Relaxed structures from a DFT study of an adlayer of CN on Rh(111)

They can include metastable forms and reference structures, such as a clean host or a free molecule. Learned potentials proposed many of the starting structures, and made any amorphous part.

A slab (C10N10Rh64), relaxed in rev-vdW-DF2 with the first 32 atoms held:
84
Lattice="10.7803 0 0 -5.3901 9.336 0 0 0 22.5" pbc="T T F"
Rh 0 1.556 6
Rh 2.695 1.556 6
Rh 5.39 1.556 6
Rh 8.085 1.556 6
Rh -1.347 3.89 6
Rh 1.347 3.89 6
Rh 4.043 3.89 6
Rh 6.738 3.89 6
Rh -2.695 6.224 6
Rh 0 6.224 6
Rh 2.695 6.224 6
Rh 5.39 6.224 6
Rh -4.043 8.558 6
Rh -1.348 8.558 6
Rh 1.348 8.558 6
Rh 4.043 8.558 6
Rh 1.347 0.778 8.2
Rh 4.043 0.778 8.2
Rh 6.738 0.778 8.2
Rh 9.433 0.778 8.2
Rh 0 3.112 8.2
Rh 2.695 3.112 8.2
Rh 5.39 3.112 8.2
Rh 8.085 3.112 8.2
Rh -1.347 5.446 8.2
Rh 1.347 5.446 8.2
Rh 4.043 5.446 8.2
Rh 6.738 5.446 8.2
Rh -2.695 7.78 8.2
Rh 0 7.78 8.2
Rh 2.695 7.78 8.2
Rh 5.39 7.78 8.2
Rh -0.001 0.001 10.379
Rh 2.706 0.009 10.365
Rh 5.389 0.001 10.379
Rh 8.097 0.009 10.365
Rh 1.345 2.35 10.388
Rh 4.04 2.334 10.356
Rh 9.43 2.334 10.356
Rh 6.736 2.35 10.388
Rh -0.01 4.666 10.383
Rh 2.689 4.669 10.363
Rh 5.38 4.666 10.383
Rh 8.08 4.669 10.362
Rh -4.046 7.011 10.373
Rh -1.348 7.008 10.375
Rh 1.345 7.011 10.373
Rh 4.042 7.008 10.375
Rh -4.106 8.55 12.548
Rh 1.285 8.55 12.548
Rh -0.018 1.548 12.584
Rh 2.67 1.548 12.625
Rh 5.372 1.549 12.584
Rh 8.06 1.548 12.625
Rh -1.301 3.897 12.554
Rh 1.32 3.86 12.622
Rh 4.089 3.897 12.555
Rh 6.71 3.86 12.622
Rh -2.703 6.228 12.63
Rh -0.017 6.222 12.563
Rh 2.687 6.228 12.63
Rh 5.374 6.222 12.564
Rh -1.356 8.57 12.626
Rh 4.034 8.57 12.626
C 2.59 0.073 13.988
C 7.981 0.074 13.988
C 2.77 3.009 13.992
C 8.159 3.01 13.992
C 1.407 5.571 14.071
C 6.798 5.571 14.072
C -1.417 6.855 14.083
C 3.972 6.855 14.084
C -0.021 1.561 14.513
C 5.374 1.566 14.513
N -1.911 3.609 14.769
N 3.478 3.609 14.769
N -3.527 8.824 14.765
N 1.864 8.825 14.766
N 1.072 5.196 15.153
N 6.463 5.197 15.154
N -1.099 7.203 15.18
N 4.291 7.202 15.181
N -0.017 1.572 15.689
N 5.381 1.579 15.689

A slab (C10N10Rh64), relaxed in rev-vdW-DF2 with the first 32 atoms held:
84
Lattice="10.7803 0 0 -5.3901 9.336 0 0 0 22.5" pbc="T T F"
Rh 0 1.556 6
Rh 2.695 1.556 6
Rh 5.39 1.556 6
Rh 8.085 1.556 6
Rh -1.347 3.89 6
Rh 1.347 3.89 6
Rh 4.043 3.89 6
Rh 6.738 3.89 6
Rh -2.695 6.224 6
Rh 0 6.224 6
Rh 2.695 6.224 6
Rh 5.39 6.224 6
Rh -4.043 8.558 6
Rh -1.348 8.558 6
Rh 1.348 8.558 6
Rh 4.043 8.558 6
Rh 1.347 0.778 8.2
Rh 4.043 0.778 8.2
Rh 6.738 0.778 8.2
Rh 9.433 0.778 8.2
Rh 0 3.112 8.2
Rh 2.695 3.112 8.2
Rh 5.39 3.112 8.2
Rh 8.085 3.112 8.2
Rh -1.347 5.446 8.2
Rh 1.347 5.446 8.2
Rh 4.043 5.446 8.2
Rh 6.738 5.446 8.2
Rh -2.695 7.78 8.2
Rh 0 7.78 8.2
Rh 2.695 7.78 8.2
Rh 5.39 7.78 8.2
Rh 2.7 0.005 10.383
Rh 1.35 2.331 10.385
Rh 4.029 2.325 10.377
Rh 6.725 2.332 10.356
Rh 9.43 2.33 10.365
Rh -2.689 4.668 10.367
Rh -0.003 4.654 10.37
Rh 2.696 4.662 10.372
Rh 5.396 4.662 10.38
Rh -4.042 7.002 10.381
Rh -1.353 6.983 10.372
Rh 1.344 6.999 10.381
Rh 4.043 6.995 10.364
Rh -0.018 9.334 10.36
Rh 2.693 9.33 10.362
Rh 5.39 9.334 10.366
Rh 4.062 3.919 12.535
Rh 6.679 3.875 12.537
Rh -4.067 8.538 12.535
Rh -1.357 8.59 12.532
Rh -0.001 1.527 12.6
Rh 8.054 1.537 12.555
Rh 5.387 1.553 12.582
Rh 1.368 3.894 12.55
Rh -2.695 6.211 12.626
Rh -0.012 6.22 12.611
Rh 2.68 6.229 12.621
Rh 5.394 6.219 12.641
Rh 4.03 8.536 12.57
Rh 1.338 8.55 12.55
Rh -1.347 3.872 12.7
Rh 2.718 1.561 12.805
C 8.097 3.325 14.043
C -1.327 7.029 13.967
C 6.099 0.603 14.128
C 9.397 0.605 14.056
C -0.001 3.24 14.07
C 4.018 6.94 14.1
C 1.845 0.479 14.163
C 3.487 2.705 14.184
C 1.47 5.895 14.177
C 6.591 5.97 14.202
N -1.367 7.938 14.767
N 1.183 9.088 14.825
N 7.304 3.12 14.914
N 3.938 3.558 14.892
N -4.025 9.02 14.914
N 0.483 3.034 15.139
N 9.312 0.796 15.226
N 1.094 5.851 15.3
N 7.042 5.921 15.296
N 4.03 6.999 15.292

A slab (C10N10Rh64), relaxed in rev-vdW-DF2 with the first 32 atoms held:
84
Lattice="10.7803 0 0 -5.3901 9.336 0 0 0 22.5" pbc="T T F"
Rh 0 1.556 6
Rh 2.695 1.556 6
Rh 5.39 1.556 6
Rh 8.085 1.556 6
Rh -1.347 3.89 6
Rh 1.347 3.89 6
Rh 4.043 3.89 6
Rh 6.738 3.89 6
Rh -2.695 6.224 6
Rh 0 6.224 6
Rh 2.695 6.224 6
Rh 5.39 6.224 6
Rh -4.043 8.558 6
Rh -1.348 8.558 6
Rh 1.348 8.558 6
Rh 4.043 8.558 6
Rh 1.347 0.778 8.2
Rh 4.043 0.778 8.2
Rh 6.738 0.778 8.2
Rh 9.433 0.778 8.2
Rh 0 3.112 8.2
Rh 2.695 3.112 8.2
Rh 5.39 3.112 8.2
Rh 8.085 3.112 8.2
Rh -1.347 5.446 8.2
Rh 1.347 5.446 8.2
Rh 4.043 5.446 8.2
Rh 6.738 5.446 8.2
Rh -2.695 7.78 8.2
Rh 0 7.78 8.2
Rh 2.695 7.78 8.2
Rh 5.39 7.78 8.2
Rh -0.001 0 10.379
Rh 2.706 0.009 10.365
Rh 5.389 0.001 10.379
Rh 8.096 0.009 10.364
Rh 4.04 2.334 10.356
Rh 9.43 2.334 10.355
Rh 1.345 2.35 10.388
Rh 6.735 2.35 10.388
Rh -0.01 4.666 10.383
Rh 2.69 4.669 10.362
Rh 5.38 4.667 10.383
Rh 8.08 4.669 10.363
Rh -4.045 7.011 10.373
Rh -1.348 7.008 10.375
Rh 1.345 7.011 10.373
Rh 4.042 7.008 10.375
Rh -4.105 8.55 12.548
Rh 1.285 8.551 12.549
Rh -0.018 1.548 12.585
Rh 2.67 1.548 12.625
Rh 5.372 1.548 12.584
Rh 8.06 1.548 12.623
Rh -1.3 3.896 12.555
Rh 1.321 3.86 12.623
Rh 4.09 3.897 12.554
Rh 6.711 3.86 12.624
Rh -2.703 6.227 12.629
Rh -0.016 6.222 12.563
Rh 2.688 6.227 12.629
Rh 5.374 6.222 12.563
Rh -1.356 8.57 12.625
Rh 4.034 8.57 12.626
C 2.59 0.075 13.989
C 7.984 0.073 13.987
C 2.768 3.011 13.991
C 8.155 3.013 13.99
C 1.406 5.571 14.071
C 6.798 5.571 14.072
C -1.415 6.854 14.083
C 3.974 6.855 14.083
C -0.022 1.563 14.513
C 5.37 1.562 14.513
N -1.911 3.607 14.766
N 3.48 3.608 14.767
N -3.527 8.825 14.766
N 1.865 8.826 14.765
N 1.077 5.199 15.156
N 6.468 5.202 15.158
N -1.099 7.203 15.179
N 4.292 7.203 15.18
N -0.02 1.577 15.689
N 5.376 1.575 15.689

A slab (C10N10Rh64), relaxed in rev-vdW-DF2 with the first 32 atoms held:
84
Lattice="10.7803 0 0 -5.3901 9.336 0 0 0 22.5" pbc="T T F"
Rh 0 1.556 6
Rh 2.695 1.556 6
Rh 5.39 1.556 6
Rh 8.085 1.556 6
Rh -1.347 3.89 6
Rh 1.347 3.89 6
Rh 4.043 3.89 6
Rh 6.738 3.89 6
Rh -2.695 6.224 6
Rh 0 6.224 6
Rh 2.695 6.224 6
Rh 5.39 6.224 6
Rh -4.043 8.558 6
Rh -1.348 8.558 6
Rh 1.348 8.558 6
Rh 4.043 8.558 6
Rh 1.347 0.778 8.2
Rh 4.043 0.778 8.2
Rh 6.738 0.778 8.2
Rh 9.433 0.778 8.2
Rh 0 3.112 8.2
Rh 2.695 3.112 8.2
Rh 5.39 3.112 8.2
Rh 8.085 3.112 8.2
Rh -1.347 5.446 8.2
Rh 1.347 5.446 8.2
Rh 4.043 5.446 8.2
Rh 6.738 5.446 8.2
Rh -2.695 7.78 8.2
Rh 0 7.78 8.2
Rh 2.695 7.78 8.2
Rh 5.39 7.78 8.2
Rh 5.379 9.327 10.35
Rh 2.69 0.002 10.355
Rh 5.383 0 10.379
Rh 8.081 0.014 10.38
Rh 1.329 2.337 10.367
Rh 4.036 2.333 10.365
Rh 6.731 2.34 10.384
Rh 9.415 2.324 10.379
Rh -0.007 4.667 10.382
Rh 2.696 4.679 10.369
Rh 5.379 4.663 10.379
Rh 8.075 4.67 10.377
Rh -1.35 7 10.367
Rh 1.349 7.014 10.369
Rh 4.037 6.997 10.371
Rh 6.726 6.997 10.367
Rh 2.635 1.561 12.543
Rh -1.334 3.933 12.539
Rh 1.275 3.881 12.532
Rh -0.052 6.213 12.545
Rh 1.309 8.539 12.54
Rh 4.03 8.569 12.547
Rh 5.37 1.523 12.6
Rh -0.021 1.567 12.559
Rh 6.722 3.912 12.591
Rh -2.71 6.252 12.616
Rh 5.342 6.25 12.578
Rh -1.363 8.535 12.619
Rh -4.089 8.577 12.567
Rh 4.014 3.882 12.702
Rh 2.662 6.236 12.695
Rh 8.093 1.551 12.773
C 4.009 0.67 14.034
C 0.666 0.186 14.141
C 5.387 3.129 14.066
C 2.697 3.514 14.095
C 6.822 5.493 14.059
C 1.352 6.167 14.137
C 3.95 6.966 14.094
C 7.367 0.415 14.182
C 8.729 2.771 14.153
C -2.119 7.428 14.191
N 0.163 0.933 14.923
N 1.827 3.392 14.905
N -1.585 3.614 14.865
N 0.474 6.111 14.943
N 1.512 9.058 15.031
N 3.689 0.916 15.158
N 5.686 2.897 15.199
N 6.613 5.513 15.233
N 4.166 7.359 15.198
N -2.172 7.469 15.378

A slab (C11N11Rh64), relaxed in rev-vdW-DF2 with the first 32 atoms held:
86
Lattice="10.7803 0 0 -5.3901 9.336 0 0 0 22.5" pbc="T T F"
Rh 0 1.556 6
Rh 2.695 1.556 6
Rh 5.39 1.556 6
Rh 8.085 1.556 6
Rh -1.347 3.89 6
Rh 1.347 3.89 6
Rh 4.043 3.89 6
Rh 6.738 3.89 6
Rh -2.695 6.224 6
Rh 0 6.224 6
Rh 2.695 6.224 6
Rh 5.39 6.224 6
Rh -4.043 8.558 6
Rh -1.348 8.558 6
Rh 1.348 8.558 6
Rh 4.043 8.558 6
Rh 1.347 0.778 8.2
Rh 4.043 0.778 8.2
Rh 6.738 0.778 8.2
Rh 9.433 0.778 8.2
Rh 0 3.112 8.2
Rh 2.695 3.112 8.2
Rh 5.39 3.112 8.2
Rh 8.085 3.112 8.2
Rh -1.347 5.446 8.2
Rh 1.347 5.446 8.2
Rh 4.043 5.446 8.2
Rh 6.738 5.446 8.2
Rh -2.695 7.78 8.2
Rh 0 7.78 8.2
Rh 2.695 7.78 8.2
Rh 5.39 7.78 8.2
Rh -0.005 0.007 10.4
Rh 2.684 -0.001 10.373
Rh 8.087 0 10.374
Rh -1.34 2.339 10.391
Rh 1.332 2.337 10.389
Rh 4.037 2.331 10.37
Rh 6.739 2.333 10.373
Rh -0.005 4.661 10.383
Rh 2.702 4.672 10.358
Rh 5.387 4.672 10.356
Rh 8.068 4.673 10.358
Rh -1.359 6.999 10.361
Rh 1.348 6.999 10.36
Rh 4.041 7.009 10.369
Rh 6.727 7.008 10.37
Rh -0.006 9.326 10.374
Rh 2.72 1.544 12.532
Rh 8.05 1.546 12.533
Rh 5.385 1.543 12.578
Rh -1.332 3.913 12.56
Rh 1.314 3.907 12.552
Rh 4.039 3.889 12.602
Rh 6.722 3.883 12.604
Rh -2.702 6.214 12.581
Rh -0.008 6.212 12.592
Rh 2.685 6.211 12.584
Rh 5.38 6.195 12.61
Rh -4.073 8.531 12.634
Rh -1.351 8.546 12.586
Rh 1.33 8.546 12.583
Rh 4.046 8.533 12.63
Rh -0.007 1.629 12.869
C 2.733 4.639 13.984
C 8.026 4.66 13.985
C 5.376 0.025 14.064
C 5.408 3.025 14.072
C -2.672 7.775 14.069
C 2.656 7.79 14.066
C 1.419 1.663 14.2
C 9.347 1.679 14.202
C 5.392 8.634 14.227
C 5.374 5.942 14.526
C -0.011 6.256 14.515
N 2.417 1.558 14.852
N 8.351 1.565 14.856
N -1.985 4.329 14.855
N 1.956 4.32 14.852
N 5.389 0.032 15.256
N 5.349 3.01 15.264
N -2.658 7.718 15.26
N 2.632 7.696 15.254
N 5.359 8.772 15.404
N 5.378 5.752 15.685
N -0.01 6.34 15.688

A slab (C11N11Rh64), relaxed in rev-vdW-DF2 with the first 32 atoms held:
86
Lattice="10.7803 0 0 -5.3901 9.336 0 0 0 22.5" pbc="T T F"
Rh 0 1.556 6
Rh 2.695 1.556 6
Rh 5.39 1.556 6
Rh 8.085 1.556 6
Rh -1.347 3.89 6
Rh 1.347 3.89 6
Rh 4.043 3.89 6
Rh 6.738 3.89 6
Rh -2.695 6.224 6
Rh 0 6.224 6
Rh 2.695 6.224 6
Rh 5.39 6.224 6
Rh -4.043 8.558 6
Rh -1.348 8.558 6
Rh 1.348 8.558 6
Rh 4.043 8.558 6
Rh 1.347 0.778 8.2
Rh 4.043 0.778 8.2
Rh 6.738 0.778 8.2
Rh 9.433 0.778 8.2
Rh 0 3.112 8.2
Rh 2.695 3.112 8.2
Rh 5.39 3.112 8.2
Rh 8.085 3.112 8.2
Rh -1.347 5.446 8.2
Rh 1.347 5.446 8.2
Rh 4.043 5.446 8.2
Rh 6.738 5.446 8.2
Rh -2.695 7.78 8.2
Rh 0 7.78 8.2
Rh 2.695 7.78 8.2
Rh 5.39 7.78 8.2
Rh -0.001 0.001 10.368
Rh 5.379 0.001 10.356
Rh -1.338 2.332 10.375
Rh 1.335 2.327 10.371
Rh 4.036 2.333 10.375
Rh 6.735 2.333 10.367
Rh -0.002 4.644 10.362
Rh 2.7 4.662 10.386
Rh 5.386 4.681 10.391
Rh 8.076 4.663 10.377
Rh -1.359 6.991 10.369
Rh 1.344 6.997 10.364
Rh 4.041 6.999 10.371
Rh 6.727 6.996 10.379
Rh -2.696 9.331 10.355
Rh 2.687 9.335 10.356
Rh 2.727 1.532 12.532
Rh 8.04 1.544 12.523
Rh -0.01 6.26 12.502
Rh 4.008 8.583 12.532
Rh 5.381 1.496 12.561
Rh -1.356 3.889 12.63
Rh 1.355 3.892 12.636
Rh 4.023 3.88 12.626
Rh 6.714 3.869 12.598
Rh -2.728 6.189 12.599
Rh 2.71 6.2 12.566
Rh -1.363 8.536 12.599
Rh 1.347 8.548 12.617
Rh -4.038 8.561 12.557
Rh -0.019 1.566 12.788
Rh 5.366 6.207 12.86
C 0.034 4.75 13.948
C 5.357 7.874 14.045
C 1.356 1.326 14.147
C 5.505 2.967 14.051
C 7.942 4.53 14.094
C -2.441 7.693 14.105
C 2.306 7.672 14.1
C -0.022 9.219 14.093
C 9.385 1.55 14.171
C 2.833 4.093 14.213
N -0.004 5.73 14.67
C 5.311 5.674 14.728
N 2.31 1.247 14.865
N 8.428 1.453 14.881
N 2.592 7.141 15.124
N 5.219 8.48 15.068
N 5.401 2.751 15.22
N 2.468 4.099 15.341
N 8.209 4.442 15.252
N -2.665 7.544 15.261
N 0.011 9.252 15.284
N 5.313 5.42 15.872

A slab (C11N11Rh64), relaxed in rev-vdW-DF2 with the first 32 atoms held:
86
Lattice="10.7803 0 0 -5.3901 9.336 0 0 0 22.5" pbc="T T F"
Rh 0 1.556 6
Rh 2.695 1.556 6
Rh 5.39 1.556 6
Rh 8.085 1.556 6
Rh -1.347 3.89 6
Rh 1.347 3.89 6
Rh 4.043 3.89 6
Rh 6.738 3.89 6
Rh -2.695 6.224 6
Rh 0 6.224 6
Rh 2.695 6.224 6
Rh 5.39 6.224 6
Rh -4.043 8.558 6
Rh -1.348 8.558 6
Rh 1.348 8.558 6
Rh 4.043 8.558 6
Rh 1.347 0.778 8.2
Rh 4.043 0.778 8.2
Rh 6.738 0.778 8.2
Rh 9.433 0.778 8.2
Rh 0 3.112 8.2
Rh 2.695 3.112 8.2
Rh 5.39 3.112 8.2
Rh 8.085 3.112 8.2
Rh -1.347 5.446 8.2
Rh 1.347 5.446 8.2
Rh 4.043 5.446 8.2
Rh 6.738 5.446 8.2
Rh -2.695 7.78 8.2
Rh 0 7.78 8.2
Rh 2.695 7.78 8.2
Rh 5.39 7.78 8.2
Rh 10.775 0.001 10.38
Rh -1.341 2.337 10.386
Rh 1.332 2.332 10.386
Rh 4.038 2.336 10.372
Rh 6.737 2.34 10.376
Rh -0.006 4.655 10.385
Rh 2.706 4.671 10.361
Rh 5.388 4.689 10.384
Rh 8.067 4.675 10.363
Rh -1.357 6.99 10.364
Rh 1.348 6.993 10.361
Rh 4.044 7.003 10.38
Rh 6.723 7.001 10.382
Rh -2.699 9.329 10.358
Rh -0.004 9.331 10.358
Rh 2.691 9.33 10.361
Rh 2.727 1.54 12.525
Rh 8.043 1.542 12.526
Rh 1.308 3.882 12.547
Rh 5.381 1.52 12.564
Rh -1.328 3.889 12.557
Rh 4.034 3.882 12.598
Rh 6.711 3.874 12.631
Rh -2.704 6.194 12.594
Rh -0.008 6.191 12.593
Rh 2.687 6.195 12.602
Rh -1.339 8.532 12.587
Rh 1.323 8.53 12.578
Rh -4.021 8.565 12.561
Rh 3.999 8.569 12.573
Rh -0.008 1.586 12.818
Rh 5.377 6.223 12.878
C 2.705 4.616 13.977
C 8.034 4.594 13.99
C 5.507 2.974 14.069
C -2.519 7.778 14.074
C 2.542 7.781 14.065
C 5.393 7.916 14.062
C -0.045 9.303 14.07
C 1.383 1.46 14.171
C 9.384 1.487 14.18
C 0.004 6.197 14.517
C 5.348 5.692 14.747
N 2.371 1.417 14.845
N -1.923 4.233 14.802
N 1.911 4.203 14.794
N 8.401 1.442 14.861
N 5.383 8.501 15.106
N 5.249 2.839 15.227
N -2.692 7.588 15.237
N 2.667 7.625 15.24
N 0.039 9.329 15.259
N 0.019 6.26 15.692
N 5.35 5.442 15.892

A slab (C11N11Rh64), relaxed in rev-vdW-DF2 with the first 32 atoms held:
86
Lattice="10.7803 0 0 -5.3901 9.336 0 0 0 22.5" pbc="T T F"
Rh 0 1.556 6
Rh 2.695 1.556 6
Rh 5.39 1.556 6
Rh 8.085 1.556 6
Rh -1.347 3.89 6
Rh 1.347 3.89 6
Rh 4.043 3.89 6
Rh 6.738 3.89 6
Rh -2.695 6.224 6
Rh 0 6.224 6
Rh 2.695 6.224 6
Rh 5.39 6.224 6
Rh -4.043 8.558 6
Rh -1.348 8.558 6
Rh 1.348 8.558 6
Rh 4.043 8.558 6
Rh 1.347 0.778 8.2
Rh 4.043 0.778 8.2
Rh 6.738 0.778 8.2
Rh 9.433 0.778 8.2
Rh 0 3.112 8.2
Rh 2.695 3.112 8.2
Rh 5.39 3.112 8.2
Rh 8.085 3.112 8.2
Rh -1.347 5.446 8.2
Rh 1.347 5.446 8.2
Rh 4.043 5.446 8.2
Rh 6.738 5.446 8.2
Rh -2.695 7.78 8.2
Rh 0 7.78 8.2
Rh 2.695 7.78 8.2
Rh 5.39 7.78 8.2
Rh -0.001 0 10.368
Rh 5.379 0.001 10.356
Rh -1.338 2.332 10.375
Rh 1.335 2.326 10.371
Rh 4.036 2.333 10.375
Rh 6.735 2.332 10.367
Rh -0.002 4.644 10.362
Rh 2.7 4.662 10.386
Rh 5.385 4.681 10.391
Rh 8.075 4.663 10.377
Rh -1.359 6.991 10.369
Rh 1.344 6.997 10.364
Rh 4.041 6.999 10.371
Rh 6.727 6.996 10.379
Rh -2.696 9.331 10.355
Rh 2.687 9.335 10.356
Rh 2.727 1.531 12.531
Rh 8.04 1.544 12.523
Rh -0.01 6.26 12.501
Rh 4.008 8.582 12.532
Rh 5.381 1.496 12.56
Rh -1.356 3.889 12.63
Rh 1.355 3.891 12.636
Rh 4.023 3.879 12.627
Rh 6.714 3.869 12.598
Rh -2.727 6.189 12.599
Rh 2.71 6.2 12.566
Rh -1.363 8.536 12.599
Rh 1.347 8.548 12.616
Rh -4.039 8.561 12.557
Rh -0.018 1.566 12.788
Rh 5.366 6.207 12.861
C 0.036 4.749 13.947
C 5.357 7.875 14.045
C 1.356 1.323 14.146
C 5.504 2.967 14.051
C 7.942 4.529 14.094
C -2.438 7.694 14.105
C 2.306 7.672 14.099
C -0.024 9.219 14.093
C 9.386 1.549 14.171
C 2.833 4.089 14.214
N -0.005 5.729 14.67
C 5.308 5.674 14.728
N 2.31 1.243 14.863
N 8.428 1.453 14.881
N 2.59 7.137 15.122
N 5.219 8.479 15.069
N 5.403 2.751 15.22
N 2.465 4.094 15.341
N 8.209 4.442 15.252
N -2.666 7.538 15.26
N 0.014 9.25 15.284
N 5.309 5.419 15.872

A slab (C13N13Rh64), relaxed in rev-vdW-DF2 with the first 32 atoms held:
90
Lattice="10.7803 0 0 -5.3901 9.336 0 0 0 22.5" pbc="T T F"
Rh 0 1.556 6
Rh 2.695 1.556 6
Rh 5.39 1.556 6
Rh 8.085 1.556 6
Rh -1.347 3.89 6
Rh 1.347 3.89 6
Rh 4.043 3.89 6
Rh 6.738 3.89 6
Rh -2.695 6.224 6
Rh 0 6.224 6
Rh 2.695 6.224 6
Rh 5.39 6.224 6
Rh -4.043 8.558 6
Rh -1.348 8.558 6
Rh 1.348 8.558 6
Rh 4.043 8.558 6
Rh 1.347 0.778 8.2
Rh 4.043 0.778 8.2
Rh 6.738 0.778 8.2
Rh 9.433 0.778 8.2
Rh 0 3.112 8.2
Rh 2.695 3.112 8.2
Rh 5.39 3.112 8.2
Rh 8.085 3.112 8.2
Rh -1.347 5.446 8.2
Rh 1.347 5.446 8.2
Rh 4.043 5.446 8.2
Rh 6.738 5.446 8.2
Rh -2.695 7.78 8.2
Rh 0 7.78 8.2
Rh 2.695 7.78 8.2
Rh 5.39 7.78 8.2
Rh -0.005 0.007 10.363
Rh -1.348 2.334 10.362
Rh 1.339 2.334 10.363
Rh 4.042 2.334 10.372
Rh 6.733 2.335 10.37
Rh -2.698 4.672 10.37
Rh -0.003 4.683 10.354
Rh 2.691 4.673 10.372
Rh 5.386 4.671 10.39
Rh -4.043 7.003 10.371
Rh -1.349 7.006 10.37
Rh 1.34 7.006 10.372
Rh 4.035 7.003 10.372
Rh -2.688 9.333 10.351
Rh -0.004 9.335 10.37
Rh 2.681 9.331 10.354
Rh 2.696 1.542 12.559
Rh 5.379 1.532 12.627
Rh 8.056 1.546 12.571
Rh -1.354 3.923 12.57
Rh 1.325 3.915 12.563
Rh -2.682 6.249 12.626
Rh 2.662 6.241 12.63
Rh -0.008 6.258 12.615
Rh -1.333 8.55 12.62
Rh 1.314 8.548 12.616
Rh -4.03 8.567 12.559
Rh 4.009 8.564 12.563
Rh -0.017 1.567 12.651
Rh 4.012 3.882 12.698
Rh 6.747 3.885 12.696
Rh 5.381 6.255 12.699
C 1.44 0.723 14.046
C 9.325 0.721 14.05
C 6.809 2.15 14.091
C 3.953 2.16 14.076
C -0.004 3.235 14.05
C -2.503 4.704 14.089
C 2.489 4.693 14.081
C 5.384 4.674 14.124
C -3.943 7.174 14.077
C 3.913 7.163 14.08
C -0.007 6.174 14.532
C -1.407 8.588 14.536
C 1.383 8.595 14.533
N 9.36 0.746 15.245
N 1.386 0.766 15.239
N -0.022 3.192 15.245
N 3.965 2.142 15.272
N 6.784 2.163 15.285
N -2.519 4.73 15.283
N 2.497 4.695 15.277
N 5.383 4.672 15.319
N -3.927 7.168 15.273
N 3.908 7.159 15.275
N -0.001 6.025 15.701
N -1.533 8.655 15.706
N 1.51 8.671 15.702

A slab (C13N13Rh64), relaxed in rev-vdW-DF2 with the first 32 atoms held:
90
Lattice="10.7803 0 0 -5.3901 9.336 0 0 0 22.5" pbc="T T F"
Rh 0 1.556 6
Rh 2.695 1.556 6
Rh 5.39 1.556 6
Rh 8.085 1.556 6
Rh -1.347 3.89 6
Rh 1.347 3.89 6
Rh 4.043 3.89 6
Rh 6.738 3.89 6
Rh -2.695 6.224 6
Rh 0 6.224 6
Rh 2.695 6.224 6
Rh 5.39 6.224 6
Rh -4.043 8.558 6
Rh -1.348 8.558 6
Rh 1.348 8.558 6
Rh 4.043 8.558 6
Rh 1.347 0.778 8.2
Rh 4.043 0.778 8.2
Rh 6.738 0.778 8.2
Rh 9.433 0.778 8.2
Rh 0 3.112 8.2
Rh 2.695 3.112 8.2
Rh 5.39 3.112 8.2
Rh 8.085 3.112 8.2
Rh -1.347 5.446 8.2
Rh 1.347 5.446 8.2
Rh 4.043 5.446 8.2
Rh 6.738 5.446 8.2
Rh -2.695 7.78 8.2
Rh 0 7.78 8.2
Rh 2.695 7.78 8.2
Rh 5.39 7.78 8.2
Rh 2.689 0.005 10.361
Rh 5.391 0 10.366
Rh 10.768 0.003 10.372
Rh 1.347 2.339 10.37
Rh 4.043 2.343 10.378
Rh 6.743 2.334 10.355
Rh 9.421 2.34 10.381
Rh -0.013 4.666 10.381
Rh 2.691 4.675 10.367
Rh 5.389 4.678 10.375
Rh 8.082 4.67 10.361
Rh -1.346 6.995 10.356
Rh 1.348 7.007 10.375
Rh 4.042 7.01 10.377
Rh 6.734 7 10.358
Rh 2.694 9.334 10.392
Rh 6.679 3.944 12.524
Rh -0.035 6.189 12.545
Rh 0.013 1.581 12.57
Rh 2.707 1.558 12.648
Rh 5.365 1.571 12.592
Rh 8.069 1.594 12.648
Rh 1.349 3.892 12.615
Rh 4.067 3.928 12.64
Rh -2.698 6.22 12.597
Rh 2.672 6.221 12.623
Rh 5.412 6.252 12.614
Rh -1.36 8.533 12.569
Rh -4.005 8.567 12.567
Rh 1.307 8.573 12.696
Rh 4.049 8.589 12.683
Rh -1.32 3.936 12.771
C 8.009 3.24 13.973
C -0.161 7.693 14.044
C 6.51 0.791 14.13
C 9.524 0.89 14.091
C 1.261 2.377 14.067
C 4.231 2.41 14.104
C 2.725 7.708 14.097
C 5.534 7.779 14.063
C -2.697 9.16 14.076
C 1.858 5.115 14.159
C 4.767 5.13 14.192
C -2.853 6.21 14.512
C -0.858 4.233 14.645
N 7.113 3.528 14.741
N -0.17 7.325 15.18
N 6.569 0.812 15.32
N 9.461 1.02 15.275
N 1.296 2.24 15.255
N 4.107 2.458 15.29
N 1.881 5.186 15.348
N 2.747 7.71 15.294
N 5.574 7.884 15.254
N -2.55 9.218 15.258
N 4.769 5.173 15.378
N -2.99 6.217 15.681
N -0.661 4.293 15.8
